Relaxed crystal structures

BaRuO3 (R-3m), relaxed in PBEsol:
{"group": "R-3m", "cell": {"a": 5.689, "c": 21.512}, "sites": [["Ba", "3a", 0, 0, 0], ["Ba", "6c", 0, 0, 0.2187], ["Ru", "3b", 0, 0, 0.5], ["Ru", "6c", 0, 0, 0.3829], ["O", "9e", 0.5, 0, 0], ["O", "18h", 0.1766, 0.8234, 0.1079]]}

BaRuO3 (P63/mmc), relaxed in r2SCAN:
{"group": "P6_3/mmc", "cell": {"a": 5.76, "c": 19.53}, "sites": [["Ba", "2a", 0, 0, 0], ["Ba", "2b", 0, 0, 0.25], ["Ba", "4f", "1/3", "2/3", 0.1283], ["Ru", "4f", "1/3", "2/3", 0.5554], ["Ru", "4f", "1/3", "2/3", 0.6858], ["O", "6g", 0.5, 0, 0], ["O", "12k", 0.1783, 0.3566, 0.6199], ["O", "6h", 0.5106, 0.0212, 0.25]]}

BaRuO3 (Pmn21), relaxed in r2SCANh:
{"group": "Pmn2_1", "cell": {"a": 5.792, "b": 5.129, "c": 9.895}, "sites": [["Ba", "2a", 0, 0.0058, 0], ["Ba", "2a", 0, 0.5001, 0.3305], ["Ru", "2a", 0, 0.1729, 0.6635], ["Ru", "2a", 0, 0.6478, 0.6649], ["O", "2a", 0, 0.4171, 0.8233], ["O", "2a", 0, 0.8981, 0.5158], ["O", "4b", 0.2203, 0.9132, 0.7398], ["O", "4b", 0.2347, 0.4037, 0.5828]]}
